Relaxed structures: Pnma BaCu2S2(001) on R-3c AlF3(0001)

2 cells of BaCu2S2(001) on 4 of AlF3(0001), with [010] along [1-100]; the film is strained by +4.4% and +3.7% in the plane and −2.6% along its normal. The learned potential PET-MAD placed the film on the substrate, for up to three pairs of terminations. DFT then relaxed up to 6 Å on each side of the interface, with the rest of the substrate held and the rest of the film rigid, and the same atoms of each slab alone.

The interface (Al36Ba20Cu40F108S40), relaxed in r2SCAN+rVV10:
244
Lattice="-7.1927 -4.1527 0 4.7951 -8.3054 0 0 0 60.48" pbc="T T F"
F 2.424 -6.735 7.675
F 0.027 -2.582 7.675
Al 2.452 -6.866 9.3
Al 0.054 -2.714 9.3
F -1.604 -10.5 9.952
F 1.041 -9.726 10.023
F -4.001 -6.348 9.952
F -1.356 -5.573 10.023
F -3.897 -9.733 10.101
F 3.098 -8.257 10.06
F 0.938 -6.662 10.068
F -6.295 -5.58 10.101
F 0.7 -4.105 10.06
F -1.46 -2.51 10.068
Al 2.319 -9.668 11.098
Al -0.079 -5.516 11.098
Al -2.411 -9.765 11.202
Al -4.809 -5.612 11.202
F -0.968 -9.345 12.135
F -3.328 -8.533 12.132
F 1.435 -5.284 12.147
F -3.366 -5.192 12.135
F -5.726 -4.38 12.132
F -0.963 -1.131 12.147
F -2.954 -11.094 12.209
F 1.491 -8.493 12.213
F -5.352 -6.941 12.209
F -0.512 -6.893 12.173
F -0.906 -4.34 12.213
F -2.909 -2.741 12.173
Al 0.009 -8.269 13.205
Al 2.387 -4.186 13.213
Al -2.388 -4.117 13.205
Al -0.01 -0.033 13.213
F -1.446 -11.362 14.241
F 0.466 -9.684 14.238
F -3.843 -7.209 14.241
F 2.913 -5.56 14.231
F -1.932 -5.532 14.238
F 0.515 -1.407 14.231
F 3.354 -8.067 14.276
F -1.442 -8.03 14.257
F 0.946 -7.163 14.273
F -3.839 -3.878 14.257
F 0.956 -3.914 14.276
F -1.452 -3.01 14.273
Al -2.398 -6.921 15.3
Al 2.398 -6.921 15.3
Al -4.795 -2.768 15.3
Al 0 -2.768 15.3
F -0.957 -9.962 16.34
F -2.882 -8.305 16.34
F 1.913 -8.305 16.34
F -0.957 -6.649 16.34
F 3.839 -6.649 16.34
F -3.354 -5.809 16.34
F 1.441 -5.809 16.34
F -5.28 -4.153 16.34
F -0.485 -4.153 16.34
F -3.354 -2.496 16.34
F 1.441 -2.496 16.34
F -0.957 -1.657 16.34
Al -2.398 -9.69 17.38
Al -4.795 -5.537 17.38
Al 0 -5.537 17.38
Al -2.398 -1.384 17.38
F -1.913 -11.074 18.42
F -3.839 -9.417 18.42
F 0.956 -9.417 18.42
F -1.441 -8.578 18.42
F 3.354 -8.578 18.42
F -4.311 -6.921 18.42
F 0.484 -6.921 18.42
F -6.236 -5.264 18.42
F -1.441 -5.264 18.42
F -3.839 -4.425 18.42
F 0.956 -4.425 18.42
F -1.913 -2.768 18.42
Al 0 -8.305 19.46
Al -2.398 -4.153 19.46
Al 2.398 -4.153 19.46
Al 0 0 19.46
F -0.485 -9.69 20.5
F -3.354 -8.033 20.5
F 1.441 -8.033 20.5
F -0.957 -7.194 20.5
F 3.839 -7.194 20.5
F -2.882 -5.537 20.5
F 1.913 -5.537 20.5
F -5.752 -3.88 20.5
F -0.957 -3.88 20.5
F -3.354 -3.041 20.5
F 1.441 -3.041 20.5
F -0.485 -1.384 20.5
Al -2.398 -6.921 21.54
Al 2.398 -6.921 21.54
Al -4.795 -2.768 21.54
Al 0 -2.768 21.54
F 2.923 -8.312 22.524
F 0.902 -6.705 22.514
F -1.412 -10.787 22.628
F -3.824 -9.973 22.613
F 0.971 -9.943 22.584
F -1.953 -8.298 22.65
F -3.828 -6.601 22.571
F -1.432 -5.836 22.565
F 0.454 -4.157 22.606
F -4.293 -4.141 22.585
F -1.466 -2.536 22.567
F 0.951 -1.654 22.565
Al -0.007 -5.584 23.604
Al -4.823 -5.51 23.638
Al -2.347 -1.358 23.582
Al -2.386 -9.717 23.697
F 1.604 -5.447 24.417
F 1.555 -8.45 24.594
F -5.211 -6.999 24.555
F -1.147 -4.557 24.624
F -5.773 -4.393 24.632
F -0.909 -1.133 24.567
F -2.906 -11.066 24.74
F -0.471 -6.958 24.712
F -2.936 -2.661 24.716
F -0.943 -9.381 24.775
F -3.427 -5.257 24.758
F -3.281 -8.584 24.851
Al 2.329 -4.265 25.594
Al 0.196 -8.352 25.666
Al -2.503 -4.039 25.694
Al -0.046 -0.045 25.81
F 0.609 -4.226 26.027
F 0.619 -1.607 26.464
F 0.618 -9.531 26.787
F 3.328 -8.425 26.831
F 2.592 -5.638 26.795
F -1.328 -3.255 26.835
F -1.539 -11.58 26.94
F 0.467 -7.059 26.924
F -3.512 -4.186 27.038
F -4.814 -7.338 27.065
Al 0.497 -3.096 27.371
Al 1.49 -6.176 28.068
F 0.613 -4.69 28.315
F -0.022 -2.236 28.742
Ba -2.85 -1.977 29.003
S -1.273 -9.156 29.524
Ba -6.535 -3.869 29.564
S 2.289 -7.085 29.823
Cu -3.392 -9.184 30.234
Cu -0.066 -7.395 30.232
S -4.823 -7.528 30.711
S -1.247 -5.519 30.723
Cu -3.708 -5.607 30.847
Cu -0.056 -3.635 30.882
S -4.082 -3.502 31.422
Cu -0.304 -9.711 31.471
S -0.721 -1.623 31.608
Cu 2.809 -8.033 31.991
Cu -5.787 -6.219 32.423
Cu -2.062 -3.955 32.426
S -2.918 -10.663 32.952
S 0.787 -8.543 33.02
Ba -2.347 -7.531 32.971
Ba 1.246 -5.424 32.993
Ba -4.803 -3.246 34.547
Ba -1.206 -1.17 34.547
S -5.272 -6.593 34.619
S -1.675 -4.517 34.619
Cu -3.224 -10.116 35.173
Cu 0.372 -8.039 35.173
Cu -3.204 -6.065 35.832
Cu 0.393 -3.989 35.832
S -1.929 -8.227 35.877
S 1.667 -6.151 35.877
S -2.248 -11.846 36.694
S 1.348 -9.77 36.694
Cu -5.78 -5.702 36.733
Cu -2.183 -3.625 36.733
Cu -0.954 -9.957 37.399
Cu 2.642 -7.881 37.399
Ba -4.173 -8.52 38.024
Ba -0.577 -6.444 38.024
S -3.701 -5.177 37.952
S -0.105 -3.101 37.952
S -1.304 -9.326 39.642
S 2.293 -7.25 39.642
Ba -6.565 -4.367 39.57
Ba -2.969 -2.291 39.57
Cu -3.35 -5.805 40.197
Cu 0.246 -3.729 40.197
Cu -3.376 -9.853 40.858
Cu 0.22 -7.777 40.858
S -4.645 -7.694 40.901
S -1.049 -5.618 40.901
S -4.326 -4.074 41.717
S -0.73 -1.998 41.717
Cu -0.804 -10.219 41.757
Cu 2.792 -8.142 41.757
Cu -5.619 -5.961 42.423
Cu -2.023 -3.884 42.423
S -2.877 -10.746 42.975
S 0.719 -8.67 42.975
Ba -2.403 -7.399 43.047
Ba 1.193 -5.323 43.047
Ba -4.803 -3.246 44.594
Ba -1.206 -1.17 44.594
S -5.272 -6.593 44.665
S -1.675 -4.517 44.665
Cu -3.224 -10.116 45.22
Cu 0.372 -8.039 45.22
S -1.929 -8.227 45.924
S 1.667 -6.151 45.924
Cu -3.204 -6.065 45.878
Cu 0.393 -3.989 45.878
S -2.248 -11.846 46.741
S 1.348 -9.77 46.741
Cu -5.78 -5.702 46.78
Cu -2.183 -3.625 46.78
Cu -0.954 -9.957 47.446
Cu 2.642 -7.881 47.446
S -3.701 -5.177 47.999
S -0.105 -3.101 47.999
Ba -4.173 -8.52 48.07
Ba -0.577 -6.444 48.07
S -1.296 -9.344 49.62
S 2.301 -7.267 49.62
Ba -6.61 -4.301 49.682
Ba -3.014 -2.225 49.682
Cu -3.386 -5.774 50.221
Cu 0.21 -3.698 50.221
Cu -3.303 -10.018 50.715
Cu 0.293 -7.942 50.715
S -4.561 -7.829 50.944
S -0.965 -5.752 50.944
S -4.234 -4.287 52.027
S -0.638 -2.211 52.027
Cu -5.581 -6.118 52.053
Cu -1.985 -4.042 52.053
Cu -0.525 -10.685 52.564
Cu 3.071 -8.609 52.564
S -2.826 -10.852 52.821
S 0.77 -8.776 52.821
Ba -2.16 -7.843 52.804
Ba 1.437 -5.767 52.804
